Relaxed structures from a DFT study of the aqueous cleavage of the Si-N bond of Si(NH2)3-NHSiH3 (a cluster model of silicon nitride) by F⁻ with NH4⁺; 3 further explicit waters, its parts already together

They can include metastable forms and fragments. Learned potentials proposed many of the starting structures.

The reactants' complex (1 F, 20 H, 5 N, 3 O and 2 Si atoms, singlet), relaxed in B3LYP-D4 in a continuum of water:
31
pbc="F F F"
N 1.523 0.081 -0.752
Si -0.1 -0.138 -1.331
N -0.278 -1.866 -1.366
N -1.128 0.66 -0.207
N -0.477 0.577 -2.856
Si -0.834 2.23 -3.225
F 0.481 0.962 3.362
N 1.761 -0.868 1.981
O -1.637 -0.513 2.76
O 0.255 2.7 1.378
O -0.426 -2.665 1.342
H 2.249 -0.429 -1.259
H 1.826 1.053 -0.669
H -1.12 -2.223 -1.821
H 0.52 -2.4 -1.715
H -1.21 0.275 0.737
H -2.06 0.913 -0.534
H -0.403 -0.042 -3.664
H -2.247 2.596 -2.934
H -0.585 2.461 -4.67
H 0.024 3.137 -2.42
H 1.32 -0.127 2.604
H 1.772 -0.512 0.991
H 1.167 -1.713 1.988
H 2.708 -1.097 2.293
H -1.249 -1.298 2.322
H -0.862 0.046 3.024
H -0.216 2.149 0.715
H 0.355 2.085 2.15
H -0.41 -2.451 0.367
H -0.723 -3.584 1.409

The products' complex (1 F, 20 H, 5 N, 3 O and 2 Si atoms, singlet), relaxed in B3LYP-D4 in a continuum of water:
31
pbc="F F F"
N -1.657 -0.884 1.232
Si -0.132 0.419 1.35
N 0.95 -0.935 1.05
N -0.645 0.785 2.956
N -0.519 -0.287 -2.527
Si 1.129 -0.174 -3.065
F 1.196 1.504 1.485
N 0.48 3.271 -1.217
O -1.311 -2.617 -1.206
O 1.279 -2.306 3.461
O -0.815 1.195 0.037
H -1.619 -1.461 0.377
H -1.677 -1.537 2.021
H 1.891 -0.672 0.761
H -0.739 0.272 -1.69
H -0.972 -1.85 -1.746
H -0.22 1.547 3.476
H -1.232 -0.118 -3.239
H 2.009 -0.564 -1.939
H 1.543 1.181 -3.523
H 1.314 -1.113 -4.2
H 1.462 3.05 -1.397
H 0.47 4.148 -0.692
H 0.054 3.468 -2.126
H -1.524 0.487 3.366
H -0.535 -3.176 -1.05
H 0.622 -1.675 0.43
H 1.161 -1.796 2.607
H 0.897 -1.727 4.137
H -2.559 -0.401 1.225
H -0.301 1.965 -0.353

An intermediate (1 F, 20 H, 5 N, 3 O and 2 Si atoms, singlet), relaxed in B3LYP-D4 in a continuum of water:
31
pbc="F F F"
N -1.771 -0.441 -1.434
Si 0.06 0.167 -0.901
N -0.701 1.27 0.237
N 0.41 -1.465 -0.367
N 0.382 0.669 -2.538
Si 1.832 1.403 -3.112
F 1.641 0.682 -0.408
N 2.301 0.543 2.584
O -3.132 -1.692 0.877
O -1.637 -0.094 2.503
O 0.634 -1.673 2.482
H -1.738 -1.139 -2.183
H -2.352 0.326 -1.785
H -0.093 2.013 0.579
H -1.589 1.689 -0.039
H -0.166 -2.23 -0.713
H 1.389 -1.734 -0.456
H -0.337 0.53 -3.246
H 3.037 0.543 -2.97
H 1.643 1.668 -4.565
H 2.143 2.703 -2.459
H 1.928 1.345 3.097
H 2.254 0.774 1.587
H 3.289 0.467 2.834
H 0.504 -1.666 1.498
H -4.071 -1.478 0.982
H -2.661 -1.123 1.54
H -0.883 -0.707 2.675
H -1.298 0.44 1.729
H -2.293 -0.873 -0.649
H 1.275 -0.917 2.621

An intermediate (1 F, 20 H, 5 N, 3 O and 2 Si atoms, singlet), relaxed in B3LYP-D4 in a continuum of water:
31
pbc="F F F"
N -1.438 0.384 -1.519
Si 0.285 0.235 -0.895
N 0.064 1.583 0.233
N 0.019 -1.421 -0.309
N 1.111 0.481 -2.423
Si 2.805 0.487 -2.705
F 1.977 0.068 -0.173
N -1.611 0.649 2.307
O -3.439 0.01 0.253
O 2.283 -0.422 2.47
O -0.181 -1.791 2.4
H -1.64 1.308 -1.91
H -1.636 -0.275 -2.276
H -0.577 2.312 -0.078
H 0.919 2.024 0.567
H -0.776 -1.902 -0.728
H 0.837 -2.024 -0.401
H 0.521 0.638 -3.238
H 3.004 0.736 -4.164
H 3.552 1.558 -1.99
H 3.491 -0.799 -2.402
H -1.837 1.297 3.067
H -1.217 -0.235 2.673
H -2.455 0.424 1.736
H -0.9 1.067 1.628
H -3.682 -0.927 0.211
H -2.675 0.122 -0.426
H 2.225 -0.208 1.513
H 1.48 -0.964 2.618
H -0.154 -1.687 1.392
H -0.358 -2.727 2.57

An intermediate (1 F, 20 H, 5 N, 3 O and 2 Si atoms, singlet), relaxed in B3LYP-D4 in a continuum of water:
31
pbc="F F F"
N 1.93 1.275 -0.392
Si 0.243 0.859 -0.642
N -0.353 0.349 -2.213
N -0.828 0.834 0.744
N 0.705 -1.085 -0.228
Si -0.549 -2.353 -0.076
F -0.17 2.492 -0.983
N 2.029 -1.087 2.335
O 2.233 2.149 2.267
O -3.082 -0.171 -2.545
O -3.533 0.097 0.21
H 2.642 0.554 -0.489
H 2.24 2.11 -0.888
H 1.24 -1.085 0.69
H 0.044 -0.493 -2.628
H -0.589 0.242 1.536
H -1.066 1.759 1.099
H 1.396 -1.377 -0.93
H -1.237 -2.144 1.213
H 0.123 -3.674 -0.081
H -1.488 -2.265 -1.21
H -0.323 1.089 -2.915
H 2.184 -0.103 2.573
H 2.939 -1.551 2.366
H 1.466 -1.493 3.086
H 1.337 2.315 2.596
H 2.099 1.841 1.327
H -2.109 0.021 -2.406
H -3.41 0.58 -3.062
H -3.521 -0.015 -0.765
H -2.591 0.333 0.41
